Relaxed point defects in Rb2ZnSnO4 (Pca21)

Each is one defect in a periodic cell, named by the atoms that it adds and removes. Nearby atoms may have rearranged, and its site needn't be the most stable one. Unless it was free, the lattice is the bulk crystal's, which may come from another functional.

Sn in place of one Rb atom (O64Rb31Sn17Zn16, charge +2, atomic moments summing to 0.8 μB), loosely relaxed in r2SCAN:
128
Lattice="0 -11.634 0 -11.6716 0 0 0 0 -16.8857" pbc="T T T"
O -8.281 -9.577 -16.558
O -8.185 -3.773 -16.5
O -2.397 -2.081 -16.53
O -2.561 -8.014 -16.419
Sn -2.617 -6.113 -15.997
Rb -5.601 -8.83 -15.861
O -0.626 -5.622 -15.852
Sn -8.684 -11.373 -15.846
Rb -11.503 -8.758 -15.763
Sn -8.568 -5.532 -15.762
Rb -5.54 -2.895 -15.777
Sn -2.82 -0.299 -15.807
Rb -11.463 -2.756 -15.745
O -6.965 -0.487 -15.255
O -1.123 -11.14 -15.223
O -6.884 -6.384 -15.249
O -3.685 -5.949 -14.355
O -9.79 -11.144 -14.25
O -3.982 -0.541 -14.251
O -9.694 -5.363 -14.187
Rb -8.546 -8.416 -13.766
Zn -5.602 -5.851 -13.779
Zn -11.518 -5.819 -13.779
Zn -11.631 -11.537 -13.698
Rb -2.784 -9.114 -13.746
Rb -2.799 -3.262 -13.709
Rb -8.534 -2.499 -13.749
Zn -5.803 -0.062 -13.71
O -6.105 -9.819 -13.266
O -0.39 -7.59 -13.269
O -6.12 -4.037 -13.24
O -0.375 -1.742 -13.226
O -0.43 -4.68 -12.329
O -0.268 -10.491 -12.078
O -5.842 -6.89 -12.138
O -6.161 -1.116 -12.088
Sn -11.61 -2.878 -11.694
Sn -5.691 -8.789 -11.649
Sn -11.6 -8.613 -11.641
Rb -8.447 -5.545 -11.565
Sn -5.77 -2.983 -11.61
Rb -8.636 -11.326 -11.522
Rb -2.786 -6.134 -11.54
Rb -2.77 -0.331 -11.544
O -9.738 -8.196 -11.176
O -9.728 -2.633 -11.196
O -3.866 -9.23 -11.082
O -3.917 -3.322 -11.048
O -6.922 -9.23 -10.191
O -1.058 -8.14 -10.111
O -6.931 -3.486 -10.109
O -1.043 -2.439 -10.138
Zn -8.639 -8.465 -9.576
Rb -11.422 -5.704 -9.6
Rb -11.525 -11.608 -9.521
Zn -2.75 -8.969 -9.508
Zn -2.761 -3.16 -9.486
Zn -8.68 -2.747 -9.545
Rb -5.676 -0.054 -9.481
Rb -5.603 -5.868 -9.433
O -8.256 -0.992 -8.765
O -2.313 -10.711 -8.71
O -8.154 -6.771 -8.709
O -2.215 -4.881 -8.673
O -9.361 -9.665 -8.228
O -9.493 -3.905 -8.197
O -3.428 -7.825 -8.079
O -3.37 -2.018 -8.024
Rb -6.042 -8.732 -7.461
Sn -8.949 -11.395 -7.41
Rb -0.231 -8.761 -7.356
Sn -8.881 -5.564 -7.352
Rb -6.044 -2.877 -7.4
Rb -0.281 -2.861 -7.355
Sn -2.941 -6.089 -7.317
Sn -3.029 -0.227 -7.301
O -4.767 -11.133 -6.739
O -4.614 -5.27 -6.709
O -10.665 -0.427 -6.718
O -10.43 -6.451 -6.502
O -7.603 -5.096 -5.949
O -7.798 -11.193 -5.841
O -1.801 -6.407 -5.729
O -1.922 -0.346 -5.678
Rb -8.825 -8.503 -5.402
Rb -8.925 -2.476 -5.409
Zn -5.969 -11.582 -5.269
Rb -3.154 -9.071 -5.311
Zn -5.867 -5.759 -5.308
Rb -3.157 -3.211 -5.34
Zn -0.074 -11.61 -5.156
Zn -0.05 -5.819 -5.22
O -5.675 -7.652 -4.854
O -5.607 -1.81 -4.759
O -11.248 -4.029 -4.739
O -11.321 -9.708 -4.644
O -5.787 -10.545 -3.605
O -5.659 -4.778 -3.617
O -11.285 -1.151 -3.568
Rb -8.718 -5.47 -3.38
Sn -6.015 -8.64 -3.193
Sn -0.096 -3.004 -3.161
Sn -6.007 -2.899 -3.184
Rb -8.904 -11.302 -3.105
Sn -0.144 -8.675 -3.051
O -11.529 -6.656 -3.078
Rb -3.069 -6.126 -3.128
Rb -3.22 -0.312 -3.128
O -2.005 -9.129 -2.676
O -1.99 -3.189 -2.743
O -7.909 -2.599 -2.698
O -7.852 -8.151 -2.649
O -4.814 -8.204 -1.708
O -4.858 -2.445 -1.658
O -10.674 -9.195 -1.553
O -10.736 -3.851 -1.586
Rb -6.057 -11.631 -1.052
Rb -0.316 -11.621 -1.097
Zn -3.128 -9.025 -1.091
Zn -8.934 -8.471 -1.104
Zn -3.081 -3.139 -1.12
Sn -11.371 -5.767 -1.038
Rb -5.952 -5.748 -1.023
Zn -8.852 -2.679 -1.036
O -3.351 -4.975 -0.506
O -3.515 -10.819 -0.381
O -9.558 -6.517 -0.376
O -9.433 -0.959 -0.332

Sn in place of one Zn atom (O64Rb32Sn17Zn15, charge +2), loosely relaxed in r2SCAN:
128
Lattice="0 -11.634 0 -11.6716 0 0 0 0 -16.8857" pbc="T T T"
O -2.396 -7.843 -16.562
O -8.296 -9.59 -16.477
O -8.225 -3.799 -16.549
O -2.296 -2.024 -16.534
Rb -5.615 -8.734 -15.858
Rb -11.439 -8.542 -15.93
Rb -11.392 -3.039 -15.913
Rb -5.612 -2.984 -15.867
Sn -8.57 -11.398 -15.822
Sn -2.796 -6.078 -15.817
Sn -8.616 -5.573 -15.813
Sn -2.833 -0.292 -15.831
O -1.061 -11.108 -15.206
O -6.901 -6.326 -15.224
O -1.06 -5.358 -15.235
O -6.891 -0.518 -15.169
O -9.727 -11.228 -14.161
O -3.903 -6.279 -14.214
O -9.736 -5.367 -14.211
O -3.838 -0.436 -14.172
Rb -2.835 -9.028 -13.801
Rb -8.523 -8.325 -13.782
Rb -2.774 -3.34 -13.764
Rb -8.515 -2.621 -13.794
Sn -11.591 -11.609 -13.7
Zn -5.752 -5.854 -13.705
Zn -11.578 -5.801 -13.736
Zn -5.715 -0.029 -13.663
O -0.285 -7.693 -13.28
O -6.102 -3.975 -13.257
O -0.264 -1.854 -13.269
O -6.112 -9.802 -13.241
O -0.315 -10.562 -12.096
O -6.087 -6.882 -12.067
O -0.264 -4.756 -12.097
O -5.969 -1.054 -12.021
Sn -5.725 -8.757 -11.619
Sn -11.559 -8.628 -11.618
Sn -5.72 -2.963 -11.619
Sn -11.562 -2.921 -11.569
Rb -8.448 -11.321 -11.452
Rb -2.798 -6.147 -11.502
Rb -8.571 -5.515 -11.514
Rb -2.925 -0.333 -11.404
O -9.673 -8.454 -11.171
O -9.725 -2.397 -11.176
O -3.855 -9.125 -11.143
O -3.867 -3.378 -11.123
O -1.104 -2.325 -10.174
O -6.872 -9.248 -10.107
O -1.05 -8.247 -10.117
O -6.924 -3.44 -10.149
Zn -2.808 -8.98 -9.508
Zn -8.601 -8.5 -9.509
Rb -5.658 -5.85 -9.457
Zn -2.802 -3.165 -9.509
Zn -8.624 -2.659 -9.539
Rb -11.474 -11.567 -9.447
Rb -11.503 -5.811 -9.444
Rb -5.674 -0.025 -9.385
O -8.206 -6.728 -8.79
O -8.187 -0.921 -8.756
O -2.324 -10.713 -8.745
O -2.304 -4.883 -8.728
O -9.418 -3.845 -8.231
O -3.522 -1.97 -8.165
O -9.362 -9.646 -8.147
O -3.501 -7.793 -8.148
Sn -8.895 -11.378 -7.354
Rb -6.079 -8.675 -7.356
Sn -8.913 -5.547 -7.391
Rb -6.091 -2.887 -7.374
Rb -0.271 -2.924 -7.371
Rb -0.266 -8.754 -7.348
Sn -3.055 -6.059 -7.348
Sn -3.047 -0.25 -7.349
O -10.585 -6.363 -6.767
O -10.579 -0.557 -6.764
O -4.722 -11.065 -6.739
O -4.744 -5.26 -6.749
O -7.745 -5.253 -5.851
O -7.73 -11.116 -5.809
O -1.908 -6.327 -5.786
O -1.887 -0.538 -5.804
Rb -8.929 -8.35 -5.356
Zn -5.902 -11.574 -5.265
Rb -3.109 -9.062 -5.337
Zn -0.072 -5.874 -5.269
Zn -5.931 -5.722 -5.264
Rb -3.094 -3.263 -5.34
Rb -8.914 -2.543 -5.326
Zn -0.063 -0.06 -5.269
O -11.328 -9.841 -4.805
O -5.54 -7.582 -4.789
O -11.341 -4.012 -4.821
O -5.5 -1.796 -4.799
O -5.587 -10.539 -3.631
O -11.403 -6.914 -3.64
O -5.65 -4.705 -3.606
O -11.412 -1.081 -3.627
Rb -8.917 -11.289 -3.16
Sn -0.086 -8.791 -3.207
Sn -5.943 -8.661 -3.203
Rb -3.123 -6.12 -3.15
Sn -0.082 -2.964 -3.217
Sn -5.92 -2.812 -3.175
Rb -3.07 -0.313 -3.176
Rb -8.904 -5.507 -3.148
O -1.946 -9.183 -2.702
O -7.802 -8.305 -2.673
O -1.932 -3.359 -2.68
O -7.752 -2.341 -2.632
O -10.618 -9.279 -1.681
O -4.79 -8.204 -1.681
O -10.58 -3.454 -1.72
O -4.739 -2.332 -1.675
Rb -6.005 -11.562 -1.092
Zn -3.058 -8.939 -1.134
Zn -8.921 -8.471 -1.104
Rb -6.039 -5.792 -1.066
Rb -0.246 -5.831 -1.14
Zn -3.043 -3.148 -1.102
Zn -8.891 -2.666 -1.101
Rb -0.236 -0.036 -1.11
O -3.465 -10.701 -0.301
O -9.384 -6.737 -0.301
O -3.517 -4.873 -0.294
O -9.454 -0.982 -0.164

Sn in place of one Zn atom (O64Rb32Sn17Zn15, charge +1, atomic moments summing to 0.7 μB), loosely relaxed in r2SCAN:
128
Lattice="0 -11.634 0 -11.6716 0 0 0 0 -16.8857" pbc="T T T"
O -2.396 -7.846 -16.567
O -8.202 -3.809 -16.571
O -2.316 -2.011 -16.558
O -8.223 -9.599 -16.538
Rb -11.431 -8.542 -15.906
Rb -11.403 -3.013 -15.908
Rb -5.599 -2.973 -15.862
Sn -8.558 -11.382 -15.813
Rb -5.598 -8.75 -15.848
Sn -2.792 -6.082 -15.812
Sn -8.617 -5.57 -15.816
Sn -2.826 -0.266 -15.84
O -1.086 -11.052 -15.25
O -6.907 -6.335 -15.221
O -1.064 -5.347 -15.227
O -6.86 -0.526 -15.21
O -3.913 -6.281 -14.219
O -9.746 -5.349 -14.226
O -3.857 -0.45 -14.193
O -9.655 -11.151 -14.147
Rb -2.814 -9.039 -13.785
Rb -8.535 -8.332 -13.776
Rb -2.79 -3.317 -13.785
Rb -8.534 -2.596 -13.798
Sn -11.579 -11.606 -13.71
Zn -5.761 -5.858 -13.704
Zn -11.585 -5.788 -13.713
Zn -5.722 -0.042 -13.686
O -0.298 -7.669 -13.263
O -6.12 -3.982 -13.254
O -0.313 -1.905 -13.276
O -6.119 -9.814 -13.235
O -0.357 -10.548 -12.053
O -6.092 -6.886 -12.065
O -0.236 -4.792 -12.047
O -5.982 -1.06 -12.028
Sn -5.729 -8.763 -11.62
Sn -11.579 -8.633 -11.607
Sn -5.726 -2.966 -11.622
Sn -11.575 -2.921 -11.587
Rb -8.462 -11.321 -11.455
Rb -2.779 -6.141 -11.519
Rb -8.591 -5.513 -11.526
Rb -2.904 -0.34 -11.428
O -9.727 -2.427 -11.154
O -3.862 -9.128 -11.128
O -9.691 -8.389 -11.15
O -3.876 -3.39 -11.118
O -6.877 -9.247 -10.104
O -1.056 -8.185 -10.096
O -6.916 -3.447 -10.139
O -1.089 -2.357 -10.138
Rb -11.471 -11.595 -9.465
Zn -2.787 -8.963 -9.511
Zn -8.607 -8.489 -9.517
Rb -5.647 -5.854 -9.474
Zn -2.798 -3.164 -9.513
Zn -8.625 -2.669 -9.538
Rb -11.496 -5.786 -9.435
Rb -5.666 -0.025 -9.411
O -8.179 -6.735 -8.759
O -2.314 -10.699 -8.73
O -2.31 -4.878 -8.706
O -8.169 -0.936 -8.734
O -9.392 -3.835 -8.189
O -3.531 -1.968 -8.168
O -9.346 -9.643 -8.14
O -3.513 -7.802 -8.134
Sn -8.89 -11.38 -7.353
Rb -0.256 -8.756 -7.363
Rb -6.089 -8.686 -7.367
Sn -8.904 -5.551 -7.375
Rb -6.094 -2.889 -7.382
Rb -0.264 -2.923 -7.373
Sn -3.05 -0.25 -7.353
Sn -3.059 -6.068 -7.342
O -10.578 -6.368 -6.756
O -10.578 -0.549 -6.758
O -4.729 -11.071 -6.743
O -4.747 -5.262 -6.745
O -7.735 -11.121 -5.796
O -1.912 -6.333 -5.779
O -7.747 -5.259 -5.825
O -1.894 -0.541 -5.802
Rb -8.936 -8.358 -5.354
Zn -5.903 -11.579 -5.265
Rb -3.109 -9.07 -5.34
Zn -0.075 -5.872 -5.268
Zn -5.93 -5.737 -5.262
Rb -3.091 -3.263 -5.343
Rb -8.921 -2.544 -5.33
Zn -0.071 -0.056 -5.267
O -11.344 -9.834 -4.804
O -5.538 -7.598 -4.802
O -11.347 -4.009 -4.824
O -5.504 -1.806 -4.808
O -5.579 -10.539 -3.636
O -11.405 -6.907 -3.638
O -5.645 -4.721 -3.607
O -11.42 -1.082 -3.629
Sn -0.095 -8.783 -3.203
Sn -5.943 -8.662 -3.204
Sn -0.085 -2.967 -3.215
Sn -5.925 -2.827 -3.186
Rb -8.923 -11.294 -3.142
Rb -3.119 -6.128 -3.135
Rb -8.904 -5.506 -3.13
Rb -3.07 -0.313 -3.149
O -1.96 -9.162 -2.708
O -7.808 -8.303 -2.699
O -1.935 -3.372 -2.687
O -7.763 -2.367 -2.663
O -10.619 -9.268 -1.687
O -4.79 -8.187 -1.692
O -10.577 -3.453 -1.724
O -4.743 -2.353 -1.691
Rb -6.037 -11.593 -1.098
Zn -3.07 -8.958 -1.124
Zn -8.907 -8.476 -1.107
Rb -6.034 -5.786 -1.051
Rb -0.238 -5.832 -1.12
Zn -3.042 -3.15 -1.101
Zn -8.884 -2.657 -1.103
Rb -0.2 -0.041 -1.083
O -3.516 -10.72 -0.342
O -9.371 -6.732 -0.317
O -3.507 -4.886 -0.303
O -9.393 -0.951 -0.221
